Relaxed structures: R-3m Bi2Te3(0001) on I41/a SrWO4(001)

5 cells of Bi2Te3(0001) on 3 of SrWO4(001), with [10-10] along [110]; the film is strained by +4.4% and +0.5% in the plane and −3.0% along its normal. The learned potential PET-MAD placed the film on the substrate, for up to three pairs of terminations. DFT then relaxed up to 6 Å on each side of the interface, with the rest of the substrate held and the rest of the film rigid, and the same atoms of each slab alone.

The strained slab of R-3m Bi2Te3(0001) alone (30 Bi and 45 Te atoms), relaxed in r2SCAN+rVV10:
75
Lattice="5.4062 5.4062 0 -10.8124 5.4062 0 0 0 40.96" pbc="T T F"
Te -1.638 1.597 6.6
Te -4.882 4.841 6.6
Te -0.557 5.922 6.601
Te -8.126 8.085 6.6
Te -3.8 9.166 6.6
Bi -4.134 2.347 8.252
Bi 0.19 3.428 8.252
Bi -7.378 5.591 8.252
Bi -3.053 6.671 8.252
Bi -6.297 9.915 8.252
Te 2.023 5.258 10.25
Te -9.871 6.339 10.25
Te -1.221 8.502 10.25
Te -2.302 4.177 10.25
Te -5.546 7.42 10.25
Bi -1.54 1.698 12.248
Bi -4.783 4.941 12.248
Bi -0.458 6.023 12.248
Bi -8.027 8.185 12.248
Bi -3.702 9.266 12.248
Te -4.047 2.433 13.91
Te 0.278 3.514 13.91
Te -7.291 5.676 13.91
Te -2.966 6.758 13.91
Te -6.209 10.001 13.91
Te -2.298 4.178 16.829
Te 2.027 5.259 16.829
Te -9.867 6.341 16.829
Te -5.542 7.422 16.829
Te -1.217 8.503 16.829
Bi -1.558 1.675 18.489
Bi -4.801 4.919 18.489
Bi -0.476 6 18.489
Bi -8.045 8.162 18.489
Bi -3.72 9.244 18.489
Te -4.072 2.404 20.476
Te 0.253 3.485 20.476
Te -7.316 5.647 20.476
Te -2.991 6.729 20.476
Te -6.234 9.972 20.476
Bi -2.26 4.221 22.462
Bi 2.065 5.302 22.462
Bi -9.829 6.383 22.462
Bi -5.504 7.464 22.462
Bi -1.179 8.546 22.462
Te -1.524 1.712 24.124
Te -4.768 4.956 24.124
Te -0.443 6.037 24.124
Te -8.011 8.199 24.124
Te -3.687 9.281 24.124
Te -4.1 2.376 27.043
Te 0.225 3.457 27.043
Te -7.344 5.62 27.043
Te -3.019 6.701 27.043
Te -6.263 9.945 27.043
Bi -2.279 4.198 28.703
Bi 2.046 5.279 28.703
Bi -9.847 6.36 28.703
Bi -5.522 7.442 28.703
Bi -1.197 8.523 28.703
Te -1.521 1.71 30.688
Te -4.765 4.954 30.688
Te -0.44 6.035 30.688
Te -8.009 8.198 30.688
Te -3.684 9.279 30.688
Bi -4.014 2.461 32.712
Bi 0.311 3.542 32.712
Bi -7.258 5.705 32.712
Bi -2.933 6.786 32.712
Bi -6.176 10.03 32.712
Te -2.189 4.287 34.366
Te 2.136 5.368 34.366
Te -9.757 6.449 34.366
Te -5.432 7.531 34.366
Te -1.107 8.612 34.366
